Relaxed structures from a DFT study of these cases:
- an O vacancy with added 2 H near the interface of amorphous HfO2 on amorphous InGaZnO4
- an O vacancy near the interface of amorphous HfO2 on amorphous InGaZnO4

They can include metastable forms and reference structures, such as a clean host or a free molecule. Learned potentials proposed many of the starting structures, and made any amorphous part.

A periodic cell (Ga20H2Hf40In20O159Zn20, charge +4), relaxed in r2SCAN:
261
Lattice="11 0 0 0 11 0 0 0 26.3517" pbc="T T T"
O 5.973 8.42 0.031
O 7.807 1.068 0.084
In 1.639 9.387 0.216
O 4.123 5.806 0.376
O 5.151 0.102 0.489
O 3.34 8.34 0.747
Ga 0.809 4.362 0.769
O 10.269 5.574 0.83
In 9.421 2.208 0.959
Zn 5.26 2.038 1.083
O 0.204 7.969 1.105
Zn 6.964 7.569 1.554
O 7.51 9.783 1.573
O 7.117 5.467 1.679
In 4.827 9.625 1.907
In 9.655 9.635 1.887
O 0.737 10.321 1.877
In 1.865 1.089 1.984
O 0.757 2.899 2.042
O 1.77 5.414 2.025
Zn 7.258 0.601 2.188
O 3.661 2.199 2.24
Ga 8.937 5.534 2.247
O 8.782 7.493 2.241
In 3.569 6.642 2.295
O 6.65 2.441 2.412
Ga 0.618 6.846 2.509
O 9.258 0.819 2.63
O 9.191 3.685 2.664
O 5.334 7.765 2.751
Zn 2.915 3.806 2.931
Zn 6.168 4.23 2.889
O 3.202 10.51 2.885
O 1.956 7.856 3.208
O 4.491 4.93 3.456
O 5.825 10.898 3.488
O 10.409 5.972 3.625
Ga 1.621 9.659 3.599
Zn 4.231 1.015 3.781
In 0.092 3.915 3.823
O 10.316 9.321 3.933
Zn 8.159 2.521 3.96
O 1.224 0.674 4.113
O 7.653 5.986 4.5
In 9.115 7.634 4.516
In 10.204 0.405 4.615
O 1.99 4.045 4.63
In 5.806 7.169 4.714
Ga 6.828 10.386 4.918
O 3.708 6.862 4.983
O 7.278 8.652 4.982
O 6.759 3.276 5.115
O 8.187 0.682 5.246
O 10.136 2.694 5.184
O 2.126 9.503 5.448
O 3.779 1.81 5.474
In 3.656 4.835 5.576
Ga 7.281 4.838 5.911
In 2.067 0.642 6.096
Zn 5.489 2.146 6.173
Ga 3.065 8.091 6.15
O 6.045 0.1 6.442
O 5.645 5.615 6.361
O 9.954 7.559 6.443
O 0.015 10.784 6.498
O 4.802 8.541 6.772
Zn 0.413 8.842 6.755
Ga 10.634 3.126 6.921
Ga 7.849 0.96 7.118
O 0.161 4.834 7.35
O 8.415 4.897 7.352
O 1.877 7.535 7.418
O 1.042 1.998 7.545
Ga 9.813 6.127 7.537
O 3.253 4.467 7.639
Ga 4.932 10.18 7.595
Zn 5.699 7.065 7.698
O 6.586 2.211 7.805
O 9.28 2.152 7.778
O 3.212 10.818 7.766
Zn 1.755 5.752 8.125
O 8.595 10.6 8.109
In 10.527 0.46 8.453
Zn 2.361 2.812 8.61
O 7.334 7.346 8.676
O 0.651 9.601 8.835
In 7.879 3.459 8.97
Ga 4.47 4.572 9.166
O 4.65 6.478 9.228
O 5.856 10.46 9.173
O 10.389 6.764 9.264
In 7.732 9.238 9.336
Ga 2.435 10.031 9.265
O 4.127 2.701 9.411
Zn 5.775 1.467 9.508
O 6.251 4.513 9.841
O 3.786 8.973 9.946
O 9.552 4.005 10.018
O 2.436 5.643 10.049
Ga 10.995 8.376 10.054
O 2.147 0.376 10.426
O 10.259 0.885 10.506
O 7.514 1.945 10.535
O 1.558 3.018 10.534
In 6.485 6.568 10.485
Ga 3.322 7.242 10.489
Ga 9.805 5.688 10.647
O 9.399 9.032 10.728
Ga 5.115 9.97 11.016
O 1.505 8.039 11.079
O 6.657 8.794 11.155
In 3.324 1.866 11.325
In 10.636 2.85 11.326
O 5.164 0.89 11.361
Ga 1.957 4.588 11.505
O 8.317 6.23 11.544
Zn 0.8 0.177 11.738
In 8.612 0.578 11.789
O 0.132 5.113 11.794
O 3.688 3.944 11.877
O 4.715 6.715 11.864
Zn 6.415 2.595 12.065
In 8.651 8.241 12.601
O 4.434 9.473 12.659
Ga 4.577 5.168 12.834
O 0.268 9.786 12.838
O 10.767 1.585 13.002
Ga 1.128 8.17 12.95
O 2.633 0.991 13.164
O 6.169 4.217 13.196
O 7.518 1.603 13.273
O 2.138 6.545 13.327
O 10.476 7.274 13.343
Zn 5.581 8.092 13.27
O 1.453 3.826 13.398
O 8.449 10.232 13.401
Zn 7.869 5.447 13.498
O 7.214 7.26 13.721
Hf 0.29 5.489 13.896
Zn 3.394 10.324 13.925
O 9.541 4.534 14.114
Hf 1.391 2.058 14.303
Zn 10.262 10.379 14.313
O 4.201 5.318 14.673
O 1.952 8.693 14.687
Hf 7.498 0.664 15.008
O 4.683 8.06 15.066
Hf 3.004 6.981 15.222
O 5.688 2.115 15.33
Hf 5.646 4.074 15.339
O 0.693 0.244 15.512
O 7.376 4.919 15.572
O 1.367 5.657 15.739
O 2.868 2.503 15.795
O 0.178 2.825 15.825
O 3.362 10.62 15.837
O 8.579 2.147 15.894
O 5.986 10.633 15.851
O 9.091 10.63 15.951
Hf 9.316 4.039 16.124
O 9.663 6.152 16.312
Hf 4.397 1.138 16.548
O 7.652 8.363 16.476
Hf 5.701 8.742 16.636
Hf 1.593 9.667 16.552
Hf 10.251 1.177 16.835
O 10.987 8.376 16.984
O 2.735 7.877 17.136
Hf 7.653 6.36 17.169
O 5.713 6.742 17.299
Hf 1.75 3.375 17.364
O 5.167 4.177 17.396
Hf 0.356 6.41 17.372
H 5.196 5.17 17.565
O 10.79 4.206 17.672
Hf 9.126 9.157 17.751
O 8.276 4.546 17.912
O 5.763 1.208 18.103
O 10.528 10.657 18.098
O 2.447 10.335 18.242
O 0.975 1.804 18.271
O 3.397 2.243 18.289
O 9.274 1.967 18.445
O 2.01 5.207 18.431
O 5.143 9.403 18.531
O 7.883 10.458 18.629
O 8.323 7.436 18.734
Hf 5.33 2.896 19.156
O 10.533 6.13 19.23
Hf 3.32 8.549 19.209
Hf 9.584 3.837 19.386
Hf 2.381 0.894 19.594
O 1.466 7.882 19.676
Hf 6.164 10.824 19.743
Hf 9.478 0.471 19.808
O 9.851 9.073 19.945
O 7.006 3.183 20.108
Hf 1.266 5.765 20.256
O 4.74 1.315 20.434
O 0.487 0.311 20.597
O 0.392 3.994 20.57
O 4.349 4.054 20.632
Hf 9.166 7.088 20.556
O 2.922 10.034 20.613
O 8.681 5.103 20.694
O 3.987 7.542 20.84
O 9.638 2.244 20.891
H 5.153 4.564 20.883
O 7.815 0.249 20.976
Hf 0.609 9.238 21.07
O 2.318 2.133 21.267
O 5.834 9.76 21.472
O 10.934 7.152 21.686
Hf 0.387 2.29 21.873
O 7.888 7.837 21.903
Hf 7.474 3.928 21.953
O 2.16 5.853 22.015
O 6.112 5.477 22.056
Hf 4.111 2.312 22.354
Hf 4.18 6.07 22.396
Hf 3.991 9.358 22.389
O 9.982 9.705 22.49
Hf 7.83 9.826 22.457
O 1.923 8.741 22.578
O 3.998 0.302 22.877
O 6.097 2.625 22.899
O 3.918 4.217 23.243
O 8.402 5.354 23.233
O 8.659 2.838 23.319
O 5.038 7.7 23.303
Hf 1.198 7.043 23.417
O 0.603 0.839 23.451
O 0.366 3.416 23.533
Hf 7.087 6.85 23.628
O 8.46 0.162 24.038
O 7.292 8.845 24.141
O 3.216 2.117 24.327
O 2.949 6.485 24.313
Hf 9.658 4.271 24.418
Hf 10.329 10.479 24.409
O 6.059 0.315 24.54
O 10.8 6.078 24.546
Hf 7.245 2.008 24.602
O 3.683 9.387 24.617
O 5.663 5.793 24.8
O 0.472 8.638 24.868
Hf 4.075 0.316 24.992
Hf 1.169 2.048 25.048
Hf 3.978 4.282 25.253
O 8.174 6.629 25.467
Hf 4.389 7.501 25.47
O 8.167 3.602 25.703
O 5.467 3.001 25.751
Hf 7.214 10.077 25.84
O 10.751 0.781 25.914
O 10.699 3.283 25.985
O 2.179 3.75 26.007
Hf 9.982 7.308 25.957
O 9.252 9.35 25.991
O 2.326 0.491 26.193
Zn 6.94 5.049 26.16

A periodic cell (Ga20H2Hf40In20O159Zn20, charge +2), relaxed in r2SCAN:
261
Lattice="11 0 0 0 11 0 0 0 26.3517" pbc="T T T"
O 7.861 1.018 0.061
O 5.983 8.399 0.056
In 1.658 9.314 0.25
O 4.257 5.731 0.411
O 5.148 0.091 0.489
Ga 0.858 4.319 0.749
O 3.374 8.277 0.71
O 10.307 5.54 0.822
In 9.491 2.145 0.934
Zn 5.227 2.05 1.027
O 0.168 7.946 1.109
Zn 6.96 7.478 1.526
O 7.568 9.748 1.527
O 7.141 5.398 1.668
In 4.829 9.56 1.853
In 9.657 9.57 1.872
O 0.719 10.293 1.863
In 1.869 1.036 1.966
O 0.76 2.846 2.027
O 1.795 5.375 2.002
Zn 7.244 0.574 2.089
O 3.651 2.146 2.22
Ga 8.957 5.491 2.221
In 3.602 6.585 2.265
O 8.766 7.442 2.257
O 6.63 2.406 2.368
Ga 0.624 6.79 2.483
O 9.247 0.803 2.633
O 9.206 3.641 2.653
O 5.353 7.724 2.757
Zn 2.922 3.749 2.939
Zn 6.175 4.198 2.91
O 3.188 10.437 2.858
O 1.954 7.828 3.152
O 5.83 10.849 3.415
O 4.482 4.871 3.459
O 10.422 5.929 3.616
Ga 1.594 9.613 3.599
Zn 4.224 0.931 3.74
In 0.084 3.862 3.814
Zn 8.122 2.454 3.883
O 10.309 9.286 3.928
O 1.209 0.616 4.109
O 7.655 5.984 4.509
In 9.109 7.597 4.509
In 10.178 0.375 4.609
O 1.974 4.022 4.616
In 5.789 7.195 4.743
O 3.671 6.832 4.931
Ga 6.827 10.384 4.863
O 6.739 3.287 5.033
O 7.288 8.657 4.982
O 8.154 0.7 5.223
O 10.183 2.638 5.204
O 3.724 1.74 5.405
O 2.048 9.434 5.454
In 3.645 4.82 5.566
Ga 7.256 4.823 5.888
In 2.013 0.626 6.106
Zn 5.408 2.173 6.089
Ga 2.997 8.012 6.129
O 5.973 0.097 6.347
O 5.635 5.623 6.315
O 9.921 7.522 6.461
O 10.952 10.753 6.505
O 4.755 8.475 6.712
Zn 0.387 8.806 6.769
Ga 10.637 3.061 6.948
Ga 7.735 0.993 7.089
O 0.076 4.773 7.434
O 8.338 4.905 7.384
O 1.827 7.435 7.409
Ga 4.874 10.141 7.483
O 0.998 1.93 7.624
O 3.287 4.498 7.59
Ga 9.768 6.108 7.577
O 6.464 2.265 7.708
Zn 5.56 6.976 7.727
O 3.144 10.737 7.714
O 9.193 2.176 7.768
Zn 1.745 5.613 8.093
O 8.46 10.611 8.072
In 10.401 0.406 8.454
O 7.212 7.275 8.678
O 0.601 9.552 8.837
In 7.815 3.477 8.916
O 5.748 10.406 9.06
Zn 2.041 2.273 9.169
Ga 4.212 4.53 9.267
O 4.535 6.433 9.267
O 10.275 6.684 9.322
In 7.579 9.194 9.252
Ga 2.382 9.999 9.256
Zn 5.521 1.399 9.434
O 3.95 2.673 9.55
O 6.119 4.472 10.032
O 3.656 8.898 9.978
O 2.415 5.399 10.12
Ga 10.916 8.339 10.064
O 2.182 0.463 10.302
O 7.202 1.958 10.269
O 10.107 0.947 10.429
In 6.361 6.593 10.54
Ga 3.172 7.144 10.53
O 9.037 3.972 10.586
O 9.296 9.053 10.604
Ga 9.663 5.691 10.765
O 1.364 2.748 10.965
O 1.408 7.906 11.077
O 6.517 8.781 11.098
Ga 4.94 9.853 11.062
O 5.106 0.676 11.316
In 8.313 0.64 11.356
Zn 0.668 0.618 11.559
In 3.425 1.828 11.568
Ga 1.736 4.406 11.635
O 8.216 6.433 11.611
Zn 6.791 3.34 11.683
O 0.017 5.206 11.914
O 4.577 6.753 11.883
O 3.538 3.91 12.13
In 9.884 3.224 12.427
In 8.602 8.449 12.537
O 0.331 9.974 12.592
O 4.235 9.412 12.74
O 7.947 2.171 12.891
Ga 4.501 5.222 12.862
Ga 1.085 8.34 12.957
O 8.165 10.517 13.06
O 10.806 1.573 13.222
O 6.243 4.537 13.157
O 2.704 1.032 13.348
O 10.419 7.487 13.361
Zn 5.526 8.216 13.387
O 2.036 6.703 13.457
O 1.236 3.94 13.587
Zn 7.838 5.811 13.667
O 7.227 7.615 13.81
Zn 10.27 10.73 13.943
O 9.414 4.599 14.003
Hf 0.257 5.727 14.107
Zn 3.328 10.325 14.124
Hf 1.468 2.139 14.443
Hf 7.486 0.986 14.63
O 4.29 5.496 14.701
O 1.905 8.867 14.747
O 5.701 2.272 15.065
Hf 5.747 4.249 15.314
Hf 3.024 7.116 15.254
O 4.736 8.202 15.261
O 9.025 10.895 15.442
O 0.738 0.36 15.543
O 8.479 2.385 15.725
O 7.382 5.306 15.727
O 6.139 10.874 15.724
O 2.919 2.607 15.854
O 0.128 2.856 15.916
O 1.703 5.626 15.853
O 10.254 6.027 15.917
O 3.46 10.718 16.054
Hf 9.298 4.26 16.205
Hf 4.56 1.302 16.514
Hf 10.073 1.194 16.59
O 7.527 8.172 16.73
Hf 5.795 9.089 16.693
Hf 1.381 9.761 16.674
O 10.869 8.309 17.044
O 2.461 7.85 17.144
O 5.449 4.34 17.269
Hf 0.648 6.456 17.42
Hf 1.81 3.384 17.461
O 10.917 4.324 17.713
Hf 6.876 6.172 17.748
O 10.491 10.627 17.833
O 5.175 7.395 17.882
Hf 9.062 8.891 17.93
O 5.95 1.503 18.047
O 8.367 4.643 17.956
O 9.359 2.007 18.312
O 3.567 2.327 18.274
O 2.311 10.272 18.335
O 1.117 1.914 18.541
O 5.099 9.925 18.512
O 7.947 10.456 18.517
O 2.156 5.163 18.617
O 8.143 7.278 18.938
Hf 5.477 3.257 19.043
Hf 3.546 8.499 19.012
O 10.608 6.208 19.223
H 6.277 5.248 19.31
Hf 9.764 3.819 19.354
Hf 9.647 0.456 19.65
Hf 2.611 0.895 19.612
Hf 6.29 0.142 19.725
H 3.464 4.619 19.671
O 1.655 7.84 19.689
O 9.928 8.967 19.885
O 7.032 2.917 20.192
O 4.169 4.391 20.326
O 4.737 1.444 20.424
Hf 1.274 5.828 20.39
O 0.552 0.219 20.579
Hf 9.216 6.965 20.631
O 3.059 9.995 20.599
O 0.45 4.03 20.678
O 8.781 4.981 20.677
O 4.189 7.583 20.693
O 9.763 2.202 20.766
O 8.046 0.196 20.893
Hf 0.77 9.185 21.014
O 2.376 2.086 21.313
O 5.951 9.88 21.416
O 0.035 7.093 21.701
Hf 0.452 2.226 21.852
Hf 7.579 3.805 21.916
Hf 4.419 5.911 21.915
O 7.932 7.792 21.908
O 6.322 5.383 22.064
O 2.341 5.947 22.06
Hf 4.115 9.283 22.279
Hf 4.181 2.219 22.381
Hf 7.891 9.786 22.39
O 10.051 9.613 22.49
O 2.02 8.723 22.563
O 4.053 0.241 22.871
O 6.176 2.557 22.911
O 4.02 4.213 23.125
O 8.522 5.313 23.204
O 4.982 7.483 23.172
O 8.77 2.757 23.285
O 0.657 0.788 23.434
O 0.448 3.356 23.527
Hf 1.344 7.044 23.499
Hf 7.13 6.761 23.615
O 8.485 0.096 23.997
O 7.202 8.809 24.074
O 3.294 2.085 24.337
Hf 9.736 4.231 24.386
Hf 10.376 10.419 24.36
O 10.856 6.048 24.514
O 6.09 0.314 24.568
Hf 7.325 1.956 24.583
O 2.827 6.372 24.642
O 3.822 9.292 24.554
O 5.732 5.769 24.817
O 0.546 8.62 24.872
Hf 4.106 0.222 24.973
Hf 1.216 2 25.033
Hf 3.974 4.31 25.168
O 8.214 6.601 25.44
Hf 4.437 7.416 25.4
O 8.234 3.559 25.658
O 5.527 3.082 25.754
Hf 7.247 10.008 25.791
O 10.772 0.755 25.884
Hf 10.011 7.254 25.91
O 9.273 9.287 25.908
O 10.759 3.25 25.971
O 2.236 3.685 26.007
O 2.348 0.401 26.159
Zn 6.864 4.866 26.185

A periodic cell (Ga20H2Hf40In20O159Zn20, charge +1, net moment 1 μB), relaxed in r2SCAN:
261
Lattice="11 0 0 0 11 0 0 0 26.3517" pbc="T T T"
O 7.905 1.041 0.021
O 6.002 8.442 0.045
In 1.655 9.362 0.229
O 5.157 0.132 0.486
O 4.303 5.793 0.456
O 3.379 8.324 0.701
Ga 0.848 4.336 0.758
O 10.297 5.572 0.802
Zn 5.238 2.075 1.05
In 9.488 2.181 0.962
O 0.169 7.985 1.085
O 7.598 9.786 1.491
Zn 6.976 7.57 1.567
O 7.161 5.469 1.677
In 4.811 9.61 1.848
In 9.674 9.609 1.881
O 0.724 10.328 1.851
In 1.873 1.069 1.988
O 0.75 2.874 2.038
O 1.803 5.414 1.976
Zn 7.256 0.596 2.083
O 3.661 2.176 2.232
Ga 8.971 5.538 2.237
O 6.681 2.446 2.33
In 3.614 6.63 2.315
O 8.792 7.499 2.265
Ga 0.632 6.824 2.458
O 9.255 0.821 2.635
O 9.213 3.681 2.665
O 5.363 7.79 2.769
Zn 2.933 3.788 2.936
Zn 6.199 4.231 2.891
O 3.184 10.469 2.872
O 1.954 7.864 3.138
O 4.503 4.895 3.437
O 5.84 10.891 3.403
O 10.438 5.967 3.604
Ga 1.577 9.642 3.613
Zn 4.221 0.953 3.763
In 0.09 3.895 3.838
Zn 8.132 2.486 3.901
O 10.352 9.316 3.932
O 1.211 0.637 4.118
O 7.679 6.016 4.507
In 9.136 7.631 4.524
In 10.183 0.403 4.632
O 1.989 4.068 4.607
In 5.81 7.236 4.758
O 3.682 6.843 4.908
Ga 6.83 10.42 4.859
O 6.73 3.316 5.022
O 7.316 8.698 4.966
O 8.155 0.733 5.224
O 10.184 2.655 5.213
O 3.718 1.759 5.422
O 2.058 9.446 5.46
In 3.682 4.823 5.568
Ga 7.272 4.845 5.881
In 2.018 0.636 6.13
Zn 5.403 2.205 6.106
Ga 3.008 8.016 6.12
O 5.971 0.111 6.349
O 5.653 5.654 6.309
O 9.934 7.54 6.476
O 10.96 10.767 6.52
O 4.772 8.477 6.704
Zn 0.405 8.82 6.787
Ga 10.634 3.07 6.965
Ga 7.739 1.005 7.099
O 0.094 4.785 7.415
O 8.349 4.903 7.381
O 1.849 7.439 7.41
Ga 4.885 10.143 7.487
O 0.996 1.94 7.647
O 3.313 4.504 7.599
Ga 9.775 6.109 7.575
O 6.462 2.271 7.72
Zn 5.566 6.981 7.743
O 3.154 10.73 7.734
O 9.194 2.181 7.785
Zn 1.764 5.612 8.082
O 8.469 10.613 8.068
In 10.403 0.417 8.479
O 7.23 7.26 8.684
O 0.613 9.552 8.845
In 7.805 3.486 8.931
O 5.756 10.396 9.072
Zn 2.029 2.269 9.2
In 7.601 9.182 9.248
Ga 4.213 4.521 9.288
O 4.552 6.432 9.287
O 10.302 6.663 9.322
Ga 2.399 9.983 9.274
Zn 5.517 1.388 9.443
O 3.943 2.657 9.571
Ga 10.929 8.318 10.05
O 3.671 8.884 10.013
O 6.111 4.456 10.081
O 2.447 5.373 10.142
O 2.177 0.445 10.328
O 7.191 1.961 10.284
O 10.09 0.944 10.469
O 9.092 3.94 10.558
In 6.378 6.578 10.553
Ga 3.2 7.12 10.562
O 9.315 9.023 10.61
Ga 9.697 5.66 10.76
O 1.354 2.734 11
O 1.423 7.891 11.064
O 6.549 8.755 11.104
Ga 4.976 9.828 11.071
In 8.264 0.577 11.34
O 5.118 0.654 11.347
Zn 0.656 0.567 11.577
In 3.423 1.802 11.581
O 8.239 6.376 11.615
Zn 6.749 3.282 11.725
Ga 1.763 4.392 11.661
O 0.041 5.18 11.925
O 4.608 6.704 11.922
O 3.549 3.872 12.173
In 9.898 3.158 12.38
In 8.605 8.393 12.527
O 0.334 9.941 12.622
O 4.294 9.371 12.757
O 7.928 2.107 12.905
Ga 4.543 5.167 12.897
Ga 1.091 8.295 12.929
O 8.166 10.464 13.073
O 6.245 4.446 13.248
O 10.791 1.529 13.257
O 2.686 1.008 13.36
O 2.066 6.652 13.401
O 10.434 7.457 13.367
Zn 5.561 8.192 13.467
O 1.24 3.891 13.619
Zn 7.837 5.719 13.656
O 7.254 7.535 13.809
Zn 10.201 10.688 13.931
O 9.438 4.525 14.002
Hf 0.261 5.699 14.097
Zn 3.349 10.305 14.073
Hf 1.44 2.1 14.459
Hf 7.438 0.947 14.619
O 1.95 8.817 14.69
O 4.301 5.436 14.751
O 5.663 2.236 15.14
Hf 3.073 7.09 15.196
O 4.795 8.168 15.34
Hf 5.703 4.19 15.456
O 8.939 10.845 15.457
O 0.635 0.288 15.584
O 8.432 2.336 15.747
O 7.386 5.207 15.725
O 6.045 10.806 15.66
O 1.679 5.672 15.775
O 2.904 2.578 15.88
O 0.099 2.777 15.941
O 10.228 5.988 15.911
O 3.32 10.709 15.998
Hf 9.321 4.199 16.195
Hf 4.523 1.182 16.524
Hf 9.982 1.15 16.601
O 7.657 7.88 16.623
Hf 1.452 9.711 16.573
Hf 5.994 9.046 16.773
O 10.909 8.304 17.009
O 2.529 7.795 17.106
Hf 0.654 6.402 17.388
Hf 1.789 3.297 17.503
O 5.547 4.35 17.468
Hf 7.033 6.185 17.64
O 10.932 4.295 17.668
O 5.342 7.378 17.917
Hf 9.088 8.803 17.921
O 10.214 10.623 17.916
O 5.946 1.383 18.05
O 8.435 4.671 17.97
O 7.457 9.981 18.172
O 3.521 2.156 18.262
O 2.175 10.213 18.331
O 9.37 2.037 18.352
O 4.866 9.876 18.381
O 2.169 5.116 18.461
O 1.065 1.858 18.634
O 8.231 7.205 18.948
Hf 3.503 8.335 18.918
Hf 5.351 3.049 19.161
O 10.709 6.114 19.252
Hf 9.852 3.876 19.375
H 5.843 5.994 19.499
Hf 2.603 0.766 19.623
O 1.557 7.847 19.561
Hf 6.208 10.915 19.588
Hf 9.803 0.539 19.714
H 6.449 5.613 19.755
O 9.941 8.922 19.861
O 7.052 3.11 20.121
Hf 1.555 5.857 20.303
O 3.791 6.823 20.268
O 4.766 1.276 20.373
O 8.056 0.061 20.611
O 0.633 0.163 20.599
O 0.586 4.066 20.635
Hf 9.348 6.953 20.642
O 3.131 9.796 20.56
O 4.375 3.928 20.745
O 8.836 4.996 20.701
O 9.827 2.253 20.828
Hf 0.801 9.123 20.997
O 2.412 1.993 21.306
O 5.946 9.746 21.33
O 0.136 7.129 21.68
Hf 0.543 2.346 21.872
Hf 7.594 3.836 21.919
Hf 4.369 5.699 21.903
O 8.01 7.79 21.882
O 6.358 5.43 22.071
O 2.286 5.781 22.175
Hf 4.211 2.335 22.319
Hf 7.918 9.781 22.315
Hf 4.122 9.359 22.36
O 10.057 9.642 22.426
O 2.072 8.698 22.558
O 4.14 0.278 22.846
O 6.208 2.575 22.881
O 4.905 7.475 22.994
O 8.529 5.341 23.209
O 8.776 2.791 23.315
O 4.044 4.22 23.289
O 0.642 0.843 23.414
O 0.474 3.426 23.546
Hf 7.111 6.795 23.548
Hf 1.375 7.018 23.503
O 8.476 0.1 23.909
O 7.125 8.851 23.984
O 3.23 2.062 24.264
Hf 10.369 10.456 24.319
Hf 9.735 4.265 24.403
O 10.855 6.081 24.505
O 6.105 0.364 24.573
Hf 7.307 2.02 24.605
O 3.861 9.351 24.553
O 2.829 6.421 24.717
O 5.73 5.859 24.816
O 0.547 8.66 24.845
Hf 4.124 0.31 24.961
Hf 1.225 2.004 25.036
Hf 3.996 4.37 25.293
O 8.214 6.654 25.402
Hf 4.442 7.478 25.404
O 5.5 3.05 25.729
O 8.21 3.63 25.671
Hf 7.254 10.036 25.749
O 9.254 9.306 25.83
O 10.786 0.741 25.863
Hf 10.016 7.305 25.885
O 10.751 3.254 25.977
O 2.247 3.684 26.042
O 2.368 0.441 26.165
Zn 6.968 5.061 26.16
